Relaxed surfaces of RbNi2In9 (P6/mmm)

Miller indices refer to the conventional cell with roughly a = 8.9 Å, c = 4.4 Å. A slab's termination, or an adsorbate's site, needn't be the most stable one. Unless it was free, the lattice is the bulk crystal's, which may come from another functional.

A (20-21) slab with CO added as an adsorbate (CIn27Ni6ORb3), relaxed in RPBE with the first 22 atoms held:
38
Lattice="9.0639 0 0 4.532 11.9056 0 0 0 23.8393" pbc="T T F"
In 9.064 10.879 6.653
Ni 4.532 1.64 7.264
Rb 9.064 6.696 7.334
In 2.958 3.871 7.457
In 6.106 3.871 7.457
In 2.129 0.786 7.576
In 6.935 0.786 7.576
In 4.532 6.774 7.581
In 6.15 9.567 7.854
In 11.978 9.567 7.854
In 9.064 2.884 8.669
Ni 4.532 11.807 8.747
Ni 4.532 5.086 9.762
In 4.532 2.029 9.874
In 2.877 7.3 10.401
In 6.187 7.3 10.401
In 2.266 4.143 10.67
In 6.798 4.143 10.67
In 4.532 10.095 10.67
Rb 9.064 10.095 10.67
In 1.655 0.986 10.938
In 7.409 0.986 10.938
Ni 9.064 3.171 11.561
In 9.064 6.175 11.623
Ni 4.531 8.352 12.59
In 4.532 5.45 12.706
In 6.128 10.617 13.486
In 12 10.616 13.486
In 6.772 7.553 13.645
In 11.355 7.552 13.646
In 9.064 1.507 13.778
In 7.433 4.319 13.866
In 10.693 4.319 13.867
Rb 4.532 1.566 14.127
Ni 9.062 6.555 14.411
In 9.063 9.42 14.957
C 9.061 6.258 16.155
O 9.06 6.051 17.303
